Relaxed structures from a DFT study of CCCC(CF)O adsorbed on Al-terminated θ-CuAl2(001)

They can include metastable forms and reference structures, such as a clean host or a free molecule. Learned potentials proposed many of the starting structures, and made any amorphous part.

A slab (Al64C5Cu24FO), relaxed in rev-vdW-DF2 with the first 48 atoms held:
95
Lattice="12.0884 0 0 0 12.0884 0 0 0 22.5" pbc="T T F"
Al 3.979 0.957 6
Al 10.023 0.957 6
Al 0.957 2.065 6
Al 7.001 2.065 6
Al 5.088 3.979 6
Al 11.132 3.979 6
Al 2.065 5.088 6
Al 8.11 5.088 6
Al 3.979 7.001 6
Al 10.023 7.001 6
Al 0.957 8.11 6
Al 7.001 8.11 6
Al 5.088 10.023 6
Al 11.132 10.023 6
Al 2.065 11.132 6
Al 8.11 11.132 6
Cu 0 0 7.218
Cu 6.044 0 7.218
Cu 3.022 3.022 7.218
Cu 9.066 3.022 7.218
Cu 0 6.044 7.218
Cu 6.044 6.044 7.218
Cu 3.022 9.066 7.218
Cu 9.066 9.066 7.218
Al 2.065 0.957 8.435
Al 8.11 0.957 8.435
Al 5.088 2.065 8.435
Al 11.132 2.065 8.435
Al 0.957 3.979 8.435
Al 7.001 3.979 8.435
Al 3.979 5.088 8.435
Al 10.023 5.088 8.435
Al 2.065 7.001 8.435
Al 8.11 7.001 8.435
Al 5.088 8.11 8.435
Al 11.132 8.11 8.435
Al 0.957 10.023 8.435
Al 7.001 10.023 8.435
Al 3.979 11.132 8.435
Al 10.023 11.132 8.435
Cu 0 0 9.653
Cu 6.044 0 9.653
Cu 3.022 3.022 9.653
Cu 9.066 3.022 9.653
Cu 0 6.044 9.653
Cu 6.044 6.044 9.653
Cu 3.022 9.066 9.653
Cu 9.066 9.066 9.653
Al 9.974 0.94 10.791
Al 4.009 0.977 10.822
Al 0.943 2.072 10.792
Al 5.145 3.924 10.796
Al 11.149 3.96 10.801
Al 2.111 5.105 10.849
Al 8.112 5.09 10.781
Al 10.014 6.998 10.817
Al 0.946 8.094 10.819
Al 6.972 8.117 10.771
Al 5.09 10.012 10.778
Al 2.089 11.153 10.799
Al 7 2.05 10.893
Al 3.997 7.011 10.859
Al 11.118 9.998 10.859
Al 8.061 11.136 10.88
Cu 9.052 3.061 12.104
Cu 6.081 6.035 12.091
Cu 2.98 9.033 12.064
Cu 12.027 12.044 12.104
Cu 6.022 0.004 12.206
Cu 3.049 2.978 12.15
Cu 0.065 6.031 12.155
Cu 9.027 9.115 12.161
Al 4.039 5.044 13.04
Al 1.962 0.836 13.072
Al 11.079 2.015 13.13
Al 0.868 3.853 13.078
Al 10.068 5.161 13.07
Al 8.136 7.069 13.108
Al 11.133 8.118 13.133
Al 6.725 9.742 13.068
Al 0.907 9.971 13.089
Al 3.939 10.962 13.129
Al 9.832 11.314 13.081
Al 8.024 1.119 13.299
Al 1.927 7.155 13.338
Al 7.459 4.462 13.419
Al 4.774 7.888 13.428
Al 4.495 1.441 13.585
C 3.489 6.618 14.411
F 7.412 1.968 14.944
C 6.74 3.353 14.864
C 4.65 4.44 15.131
C 4.019 5.538 15.071
C 5.4 3.235 15.162
O 4.76 2.05 15.253

A slab (Al64C5Cu24FO), relaxed in rev-vdW-DF2 with the first 48 atoms held:
95
Lattice="12.0884 0 0 0 12.0884 0 0 0 22.5" pbc="T T F"
Al 3.979 0.957 6
Al 10.023 0.957 6
Al 0.957 2.065 6
Al 7.001 2.065 6
Al 5.088 3.979 6
Al 11.132 3.979 6
Al 2.065 5.088 6
Al 8.11 5.088 6
Al 3.979 7.001 6
Al 10.023 7.001 6
Al 0.957 8.11 6
Al 7.001 8.11 6
Al 5.088 10.023 6
Al 11.132 10.023 6
Al 2.065 11.132 6
Al 8.11 11.132 6
Cu 0 0 7.218
Cu 6.044 0 7.218
Cu 3.022 3.022 7.218
Cu 9.066 3.022 7.218
Cu 0 6.044 7.218
Cu 6.044 6.044 7.218
Cu 3.022 9.066 7.218
Cu 9.066 9.066 7.218
Al 2.065 0.957 8.435
Al 8.11 0.957 8.435
Al 5.088 2.065 8.435
Al 11.132 2.065 8.435
Al 0.957 3.979 8.435
Al 7.001 3.979 8.435
Al 3.979 5.088 8.435
Al 10.023 5.088 8.435
Al 2.065 7.001 8.435
Al 8.11 7.001 8.435
Al 5.088 8.11 8.435
Al 11.132 8.11 8.435
Al 0.957 10.023 8.435
Al 7.001 10.023 8.435
Al 3.979 11.132 8.435
Al 10.023 11.132 8.435
Cu 0 0 9.653
Cu 6.044 0 9.653
Cu 3.022 3.022 9.653
Cu 9.066 3.022 9.653
Cu 0 6.044 9.653
Cu 6.044 6.044 9.653
Cu 3.022 9.066 9.653
Cu 9.066 9.066 9.653
Al 8.158 5.133 10.742
Al 3.988 0.966 10.789
Al 9.984 0.964 10.805
Al 0.917 2.1 10.796
Al 11.12 3.997 10.8
Al 2.087 5.094 10.802
Al 3.985 6.972 10.81
Al 0.963 8.127 10.846
Al 7.024 8.099 10.81
Al 5.126 9.999 10.811
Al 11.139 10.03 10.848
Al 2.082 11.149 10.802
Al 8.109 11.154 10.799
Al 6.996 2.066 10.938
Al 5.109 3.941 10.876
Al 10.03 7.012 10.862
Cu 6.028 0.024 12.144
Cu 12.03 0.013 12.118
Cu 3.006 3 12.101
Cu 9.049 3.032 12.119
Cu 6.036 6.035 12.122
Cu 0.034 6.087 12.126
Cu 3.039 9.024 12.128
Cu 9.101 9.086 12.128
Al 1.982 0.901 13.069
Al 11.142 2.124 13.108
Al 0.949 3.981 13.109
Al 2.255 6.834 13.071
Al 5.156 8.159 13.099
Al 11.238 8.217 13.1
Al 0.979 10.053 13.135
Al 7.027 10.052 13.131
Al 3.907 11.084 13.076
Al 9.832 11.325 13.056
Al 7.352 4.365 13.216
Al 10.236 5.041 13.227
Al 4.064 4.933 13.288
Al 7.994 7.254 13.288
Al 4.578 1.598 13.408
Al 7.972 1.062 13.47
C 8.86 5.863 14.399
C 5.287 2.687 14.861
F 4.616 4.041 14.991
O 7.354 1.639 15.067
C 8.135 4.956 15.1
C 6.634 2.777 15.161
C 7.313 4.01 15.32

A slab (Al64C5Cu24FO), relaxed in rev-vdW-DF2 with the first 48 atoms held:
95
Lattice="12.0884 0 0 0 12.0884 0 0 0 22.5" pbc="T T F"
Al 3.979 0.957 6
Al 10.023 0.957 6
Al 0.957 2.065 6
Al 7.001 2.065 6
Al 5.088 3.979 6
Al 11.132 3.979 6
Al 2.065 5.088 6
Al 8.11 5.088 6
Al 3.979 7.001 6
Al 10.023 7.001 6
Al 0.957 8.11 6
Al 7.001 8.11 6
Al 5.088 10.023 6
Al 11.132 10.023 6
Al 2.065 11.132 6
Al 8.11 11.132 6
Cu 0 0 7.218
Cu 6.044 0 7.218
Cu 3.022 3.022 7.218
Cu 9.066 3.022 7.218
Cu 0 6.044 7.218
Cu 6.044 6.044 7.218
Cu 3.022 9.066 7.218
Cu 9.066 9.066 7.218
Al 2.065 0.957 8.435
Al 8.11 0.957 8.435
Al 5.088 2.065 8.435
Al 11.132 2.065 8.435
Al 0.957 3.979 8.435
Al 7.001 3.979 8.435
Al 3.979 5.088 8.435
Al 10.023 5.088 8.435
Al 2.065 7.001 8.435
Al 8.11 7.001 8.435
Al 5.088 8.11 8.435
Al 11.132 8.11 8.435
Al 0.957 10.023 8.435
Al 7.001 10.023 8.435
Al 3.979 11.132 8.435
Al 10.023 11.132 8.435
Cu 0 0 9.653
Cu 6.044 0 9.653
Cu 3.022 3.022 9.653
Cu 9.066 3.022 9.653
Cu 0 6.044 9.653
Cu 6.044 6.044 9.653
Cu 3.022 9.066 9.653
Cu 9.066 9.066 9.653
Al 3.983 0.959 10.778
Al 9.987 0.963 10.812
Al 0.914 2.103 10.806
Al 11.111 3.997 10.803
Al 2.092 5.105 10.799
Al 8.146 5.119 10.826
Al 3.992 6.979 10.819
Al 0.963 8.132 10.837
Al 7.017 8.099 10.812
Al 5.125 9.997 10.815
Al 11.141 10.033 10.844
Al 2.08 11.147 10.808
Al 8.117 11.152 10.801
Al 6.995 2.05 10.925
Al 5.097 3.94 10.852
Al 10.028 7.003 10.855
Cu 6.05 0 12.136
Cu 12.047 0.021 12.127
Cu 2.994 3.014 12.098
Cu 9.028 3.031 12.128
Cu 6.057 6.02 12.135
Cu 0.042 6.087 12.105
Cu 3.043 9.038 12.13
Cu 9.103 9.083 12.117
Al 2.022 0.906 13.069
Al 11.134 2.134 13.104
Al 0.946 3.989 13.102
Al 6.98 4.001 13.114
Al 2.214 6.883 13.081
Al 5.162 8.141 13.107
Al 11.222 8.192 13.107
Al 0.966 10.037 13.129
Al 7.03 10.02 13.125
Al 3.93 11.099 13.081
Al 9.87 11.285 13.066
Al 4.02 4.997 13.242
Al 10.261 5.009 13.238
Al 8.079 7.146 13.208
Al 4.653 1.651 13.323
Al 8.02 1.014 13.451
C 9.049 5.969 14.453
C 5.525 2.867 14.563
F 4.747 4.11 14.928
O 7.48 1.692 15.048
C 8.29 5.03 15.022
C 6.84 2.873 15.104
C 7.511 4.071 15.336

A slab (Al64C5Cu24FO), relaxed in rev-vdW-DF2 with the first 48 atoms held:
95
Lattice="12.0884 0 0 0 12.0884 0 0 0 22.5" pbc="T T F"
Al 3.979 0.957 6
Al 10.023 0.957 6
Al 0.957 2.065 6
Al 7.001 2.065 6
Al 5.088 3.979 6
Al 11.132 3.979 6
Al 2.065 5.088 6
Al 8.11 5.088 6
Al 3.979 7.001 6
Al 10.023 7.001 6
Al 0.957 8.11 6
Al 7.001 8.11 6
Al 5.088 10.023 6
Al 11.132 10.023 6
Al 2.065 11.132 6
Al 8.11 11.132 6
Cu 0 0 7.218
Cu 6.044 0 7.218
Cu 3.022 3.022 7.218
Cu 9.066 3.022 7.218
Cu 0 6.044 7.218
Cu 6.044 6.044 7.218
Cu 3.022 9.066 7.218
Cu 9.066 9.066 7.218
Al 2.065 0.957 8.435
Al 8.11 0.957 8.435
Al 5.088 2.065 8.435
Al 11.132 2.065 8.435
Al 0.957 3.979 8.435
Al 7.001 3.979 8.435
Al 3.979 5.088 8.435
Al 10.023 5.088 8.435
Al 2.065 7.001 8.435
Al 8.11 7.001 8.435
Al 5.088 8.11 8.435
Al 11.132 8.11 8.435
Al 0.957 10.023 8.435
Al 7.001 10.023 8.435
Al 3.979 11.132 8.435
Al 10.023 11.132 8.435
Cu 0 0 9.653
Cu 6.044 0 9.653
Cu 3.022 3.022 9.653
Cu 9.066 3.022 9.653
Cu 0 6.044 9.653
Cu 6.044 6.044 9.653
Cu 3.022 9.066 9.653
Cu 9.066 9.066 9.653
Al 9.992 0.913 10.8
Al 3.977 0.957 10.795
Al 0.935 2.056 10.796
Al 11.164 3.968 10.795
Al 2.071 5.083 10.794
Al 8.132 5.097 10.757
Al 10.006 6.999 10.784
Al 0.962 8.096 10.831
Al 6.992 8.125 10.847
Al 5.111 10.043 10.785
Al 2.083 11.11 10.819
Al 8.071 11.139 10.806
Al 6.981 2.126 10.867
Al 4.006 6.969 10.89
Al 11.127 9.978 10.851
Al 5.042 3.967 10.985
Cu 5.996 0.136 12.138
Cu 2.976 2.902 12.129
Cu 9.177 2.97 12.063
Cu 6.1 5.984 12.085
Cu 12.078 6.054 12.107
Cu 3.055 8.995 12.141
Cu 12.023 12.001 12.115
Cu 9.003 9.046 12.171
Al 10.009 5.225 13.046
Al 1.982 0.746 13.059
Al 11.215 2.042 13.103
Al 0.9 3.974 13.145
Al 2.123 6.893 13.08
Al 11.127 8.121 13.134
Al 0.928 9.921 13.114
Al 9.835 11.243 13.066
Al 5.188 8.336 13.23
Al 7.029 10.238 13.183
Al 4.029 10.988 13.16
Al 8.035 1.065 13.256
Al 7.556 4.233 13.265
Al 3.63 4.832 13.436
Al 8.058 7.098 13.365
Al 4.479 1.522 13.558
C 6.167 6.812 14.124
C 5.643 5.733 14.683
C 6.882 3.262 14.807
F 7.445 1.819 14.928
C 4.969 4.631 14.965
C 5.532 3.299 15.079
O 4.752 2.214 15.191
